Relaxed crystal structures

Bi3AsTe6 (Pm), relaxed in r2SCAN:
{"group": "Pm", "cell": {"a": 7.538, "b": 4.327, "c": 10.979, "beta": 103.04}, "sites": [["As", "1a", 0.395, 0, 0.186], ["Bi", "1b", 0.8697, 0.5, 0.1613], ["Bi", "1a", 0.5909, 0, 0.8065], ["Bi", "1b", 0.0799, 0.5, 0.7796], ["Te", "1a", -0.0138, 0, -0.0176], ["Te", "1b", 0.4738, 0.5, -0.0055], ["Te", "1a", 0.7384, 0, 0.3261], ["Te", "1b", 0.2827, 0.5, 0.3175], ["Te", "1a", 0.2004, 0, 0.6232], ["Te", "1b", 0.6923, 0.5, 0.6345]]}

Bi3AsTe6 (Pm), no spin, relaxed in r2SCAN:
{"group": "Pm", "cell": {"a": 7.572, "b": 4.322, "c": 21.9, "beta": 102.97}, "sites": [["Te", "1a", 0, 0, 0], ["Te", "1b", 0.5156, 0.5, 0.0016], ["As", "1a", 0.4047, 0, 0.0958], ["As", "1b", 0.857, 0.5, 0.0753], ["Te", "1a", 0.7669, 0, 0.1511], ["Te", "1b", 0.2984, 0.5, 0.1596], ["Bi", "1a", 0.6148, 0, 0.9061], ["Bi", "1b", 0.0944, 0.5, 0.8982], ["Te", "1a", 0.2254, 0, 0.8205], ["Te", "1b", 0.7224, 0.5, 0.8193], ["Te", "1a", 1.02, 0, 0.4851], ["Te", "1b", 0.5205, 0.5, 0.4851], ["Bi", "1a", 0.4153, 0, 0.5828], ["Bi", "1b", 0.914, 0.5, 0.5827], ["Te", "1a", 0.8003, 0, 0.6643], ["Te", "1b", 0.3, 0.5, 0.6641], ["Bi", "1a", 0.6252, 0, 0.3876], ["Bi", "1b", 0.1238, 0.5, 0.3875], ["Te", "1a", 0.239, 0, 0.3058], ["Te", "1b", 0.7406, 0.5, 0.3062]]}
